Relaxed structures: Ibam Ba2ZnSb2(010) on P3221 SiO2(01-11)

2 cells of Ba2ZnSb2(010) on 3 of SiO2(01-11), with [101] along [10-1-1]; the film is strained by +1.5% and −1.8% in the plane and +0.2% along its normal. The learned potential PET-MAD placed the film on the substrate, for up to three pairs of terminations. DFT then relaxed up to 6 Å on each side of the interface, with the rest of the substrate held and the rest of the film rigid, and the same atoms of each slab alone.

The interface (32 Ba, 108 O, 32 Sb, 54 Si and 16 Zn atoms), relaxed in r2SCAN+rVV10:
242
Lattice="7.311 6.8404 0 -7.311 6.8404 0 0 0 60.48" pbc="T T F"
O -1.329 5.478 7.243
O 3.545 5.478 7.243
O 1.108 12.318 7.243
O -3.066 3.472 8.043
O 1.808 3.472 8.043
O -0.629 10.313 8.043
Si -2.143 4.816 8.358
Si 2.731 4.816 8.358
Si 0.294 11.656 8.358
O -0.113 1.616 8.508
O -2.55 8.456 8.508
O 2.324 8.456 8.508
Si 1.31 2.265 8.928
Si -1.127 9.106 8.928
Si 3.747 9.106 8.928
O -3.228 5.864 9.147
O 1.646 5.864 9.147
O -5.008 7.83 9.056
O -0.134 7.83 9.056
O 4.74 7.83 9.056
O -0.791 12.705 9.147
Si -3.504 7.403 9.213
Si 1.37 7.403 9.213
Si 6.244 7.403 9.213
O -1.294 4.306 9.716
O 3.58 4.306 9.716
O 1.143 11.146 9.716
O 1.1 2.708 10.489
O -1.337 9.549 10.489
O 3.537 9.549 10.489
O -0.722 0.84 11.159
Si -1.28 4.703 11.247
Si 3.594 4.703 11.247
O -3.159 7.68 11.159
O 1.715 7.68 11.159
Si 1.157 11.543 11.247
O -5.162 5.973 11.53
O -0.288 5.973 11.53
O 4.586 5.973 11.53
Si 0.173 2.236 11.681
Si -2.264 9.077 11.681
Si 2.61 9.077 11.681
O -2.695 5.136 11.882
O 2.179 5.136 11.882
O -0.258 11.976 11.882
O -0.857 3.386 12.11
Si -3.714 6.329 12.101
Si 1.16 6.329 12.101
Si 6.034 6.329 12.101
O -3.294 10.226 12.11
O 1.58 10.226 12.11
O 1.107 1.922 12.936
O -1.33 8.762 12.936
O 3.544 8.762 12.936
O -3.767 6.646 13.677
O 1.107 6.646 13.677
O 5.981 6.646 13.677
Si 1.132 2.183 14.532
Si -1.305 9.024 14.532
Si 3.569 9.024 14.532
O -0.762 5.115 14.68
O 4.112 5.115 14.68
O 1.675 11.955 14.68
O -2.782 3.445 14.852
O 2.092 3.444 14.852
O -0.345 10.285 14.852
Si -4.701 6.402 14.967
Si 0.173 6.402 14.967
Si 5.047 6.402 14.967
O -0.345 2.519 15.082
O -2.782 9.36 15.082
O 2.092 9.36 15.082
O -5.636 7.689 15.254
O -0.762 7.689 15.254
O 4.112 7.689 15.254
Si -1.305 3.78 15.403
Si 3.569 3.78 15.403
Si 1.132 10.621 15.403
O -3.767 6.158 16.258
O 1.107 6.158 16.258
O 5.981 6.158 16.258
O -1.33 4.042 16.998
O 3.544 4.042 16.998
O 1.107 10.882 16.998
Si -3.742 6.419 17.853
Si 1.132 6.419 17.853
Si 6.006 6.419 17.853
O 1.675 2.51 18.002
O -0.762 9.351 18.002
O 4.112 9.351 18.002
O -0.345 0.84 18.174
O -2.782 7.68 18.174
O 2.092 7.68 18.174
Si -2.264 3.797 18.289
Si 2.61 3.797 18.289
Si 0.173 10.638 18.289
O -5.219 6.755 18.404
O -0.345 6.755 18.404
O 4.529 6.755 18.404
O -3.199 5.085 18.576
O 1.675 5.085 18.576
O -0.762 11.925 18.576
Si 1.132 1.176 18.724
Si -1.305 8.016 18.724
Si 3.569 8.016 18.724
O -1.33 3.553 19.579
O 3.544 3.553 19.579
O 1.107 10.393 19.579
O 1.107 1.437 20.32
O -1.33 8.277 20.32
O 3.544 8.277 20.32
Si -1.299 3.804 21.185
Si 3.548 3.807 21.178
O 6.447 6.757 21.235
Si 1.137 10.692 21.17
O 1.639 6.753 21.257
O -5.183 5.096 21.45
O -3.095 6.742 21.373
O -0.363 5.084 21.492
O 4.496 5.07 21.497
Si 0.127 1.148 21.562
Si 2.563 8.04 21.596
O -2.79 4.119 21.699
O 2.063 4.151 21.69
Si -2.211 8.065 21.66
O -0.339 11.042 21.714
O -0.733 2.47 21.892
O -3.202 9.321 21.896
O 1.645 9.341 21.879
Si -3.709 5.405 22.038
Si 1.122 5.426 22.028
Si -1.341 12.273 22.034
O -6.237 7.561 22.789
O 3.371 7.774 22.954
O -1.266 7.965 22.984
O -3.736 5.675 23.614
O 1.128 5.716 23.612
O 5.947 5.704 23.62
O 2.264 2.422 24.338
Si -6.062 8.001 24.318
O -0.701 4.067 24.498
Si 3.612 8.077 24.525
Si -1.208 8.083 24.605
O 4.693 9.244 24.631
O 1.683 11.074 24.744
O 4.166 4.152 24.779
Si 0.232 5.316 24.915
O -0.168 1.497 25.002
Si -4.518 5.434 25.005
Si 5.113 5.468 24.997
O -0.674 6.69 25.24
O 4.083 6.705 25.213
O -5.465 6.781 25.218
O -2.677 8.443 25.195
O -0.214 9.261 25.173
Si -3.8 9.625 25.303
Si -1.205 2.775 25.438
O 2.245 8.515 25.354
Si 1.26 9.806 25.635
O -3.585 5.143 26.221
O 1.061 5.072 26.251
O -1.255 12.137 26.263
Ba -7.093 7.011 27.445
Sb 2.252 2.843 27.591
Ba 0.986 7.035 27.652
Ba -2.477 4.068 28.018
Sb 1.316 10.499 28.282
Ba -2.049 10.915 28.325
Sb -3.158 7.561 28.542
Sb 4.29 7.314 28.727
Zn -4.635 5.829 29.916
Zn 2.743 8.982 30.021
Zn -4.385 9.085 30.293
Zn 2.96 5.8 30.35
Sb 1.097 7.309 31.543
Sb -6.189 7.448 31.463
Sb -3.194 4.027 31.576
Sb 4.242 3.987 31.823
Ba 0.615 10.793 31.976
Ba 0.586 3.967 32.135
Ba -2.384 7.329 32.096
Ba 5.007 7.533 32.117
Ba -3.127 3.963 35.258
Ba 4.184 3.963 35.258
Ba -6.068 7.382 35.259
Ba 1.243 7.382 35.259
Sb 0.54 3.947 35.617
Sb -2.421 7.397 35.613
Sb 4.89 7.397 35.613
Sb 0.54 10.788 35.617
Zn -0.944 2.252 37.203
Zn -0.945 5.67 37.188
Zn -0.944 9.092 37.203
Zn -0.945 12.511 37.188
Sb 0.537 0.527 38.774
Sb -2.426 3.976 38.773
Sb 0.536 7.367 38.774
Sb -2.426 10.816 38.773
Ba 1.242 3.962 39.131
Ba -3.129 7.382 39.131
Ba 4.182 7.382 39.131
Ba 1.242 10.803 39.131
Ba 0.529 0.543 42.357
Ba -2.412 3.962 42.358
Ba 0.529 7.384 42.357
Ba -2.412 10.803 42.358
Sb 1.234 3.977 42.712
Sb -3.116 7.367 42.716
Sb 4.195 7.367 42.716
Sb 1.234 10.817 42.712
Zn -4.599 5.672 44.302
Zn 2.712 5.672 44.302
Zn -4.601 9.09 44.287
Zn 2.711 9.09 44.287
Sb -3.119 3.947 45.873
Sb 4.192 3.947 45.873
Sb -6.081 7.396 45.872
Sb 1.23 7.396 45.872
Ba 0.527 3.962 46.229
Ba -2.413 7.383 46.23
Ba 4.898 7.383 46.23
Ba 0.527 10.802 46.229
Ba -3.145 3.966 49.408
Ba 4.166 3.966 49.408
Ba -6.057 7.388 49.406
Ba 1.254 7.388 49.406
Sb 0.551 3.967 49.808
Sb -2.444 7.387 49.804
Sb 4.867 7.387 49.804
Sb 0.551 10.808 49.808
Zn -0.949 2.258 51.331
Zn -0.948 5.679 51.332
Zn -0.949 9.098 51.331
Zn -0.948 12.519 51.332
Sb 0.55 0.55 52.906
Sb -2.449 3.967 52.906
Sb 0.55 7.39 52.906
Sb -2.449 10.808 52.906
Ba 1.164 3.968 53.245
Ba -3.063 7.386 53.24
Ba 4.248 7.386 53.24
Ba 1.164 10.808 53.245

The strained slab of Ibam Ba2ZnSb2(010) alone (32 Ba, 32 Sb and 16 Zn atoms), relaxed in r2SCAN+rVV10:
80
Lattice="7.311 6.8404 0 -7.311 6.8404 0 0 0 38.4" pbc="T T F"
Ba -2.5 3.932 6.701
Ba -6.711 7.352 6.7
Ba 0.6 7.353 6.7
Ba -2.502 10.772 6.7
Sb 1.18 3.932 7.021
Sb -3.08 7.352 7.022
Sb 4.231 7.353 7.022
Sb 1.179 10.773 7.021
Zn -4.607 5.642 8.592
Zn 2.704 5.643 8.592
Zn -4.607 9.063 8.592
Zn 2.704 9.063 8.592
Sb -3.109 3.933 10.149
Sb 4.202 3.933 10.148
Sb -6.104 7.351 10.148
Sb 1.207 7.352 10.148
Ba 0.511 3.931 10.504
Ba -2.413 7.353 10.502
Ba 4.898 7.353 10.502
Ba 0.511 10.771 10.504
Ba -3.14 3.927 13.717
Ba 4.171 3.927 13.717
Ba -6.081 7.346 13.719
Ba 1.23 7.346 13.719
Sb 0.527 3.911 14.076
Sb -2.434 7.361 14.073
Sb 4.877 7.361 14.073
Sb 0.527 10.752 14.076
Zn -0.958 5.634 15.647
Zn -0.958 12.475 15.647
Zn -0.957 2.216 15.662
Zn -0.957 9.056 15.662
Sb 0.524 0.491 17.233
Sb -2.439 3.94 17.232
Sb 0.524 7.331 17.233
Sb -2.439 10.78 17.232
Ba 1.229 3.926 17.59
Ba -3.142 7.346 17.59
Ba 4.17 7.346 17.59
Ba 1.229 10.767 17.59
Ba 0.516 0.507 20.816
Ba -2.425 3.926 20.817
Ba 0.516 7.348 20.816
Ba -2.425 10.766 20.817
Sb 1.221 3.941 21.172
Sb -3.129 7.331 21.175
Sb 4.182 7.331 21.175
Sb 1.221 10.781 21.172
Zn -4.613 9.054 22.746
Zn 2.698 9.054 22.746
Zn -4.612 5.636 22.761
Zn 2.699 5.636 22.761
Sb -3.132 3.911 24.332
Sb 4.179 3.911 24.332
Sb -6.094 7.36 24.331
Sb 1.217 7.36 24.331
Ba 0.514 3.926 24.689
Ba -2.426 7.346 24.689
Ba 4.885 7.346 24.689
Ba 0.514 10.766 24.689
Ba -3.158 3.93 27.867
Ba 4.153 3.93 27.867
Ba -6.069 7.352 27.865
Ba 1.242 7.352 27.865
Sb 0.538 3.931 28.267
Sb -2.457 7.351 28.263
Sb 4.854 7.351 28.263
Sb 0.538 10.772 28.267
Zn -0.961 2.222 29.79
Zn -0.96 5.643 29.791
Zn -0.961 9.062 29.79
Zn -0.96 12.483 29.791
Sb 0.537 0.514 31.365
Sb -2.462 3.931 31.365
Sb 0.537 7.354 31.365
Sb -2.462 10.772 31.365
Ba 1.151 3.932 31.704
Ba -3.076 7.35 31.7
Ba 4.235 7.35 31.7
Ba 1.151 10.772 31.704
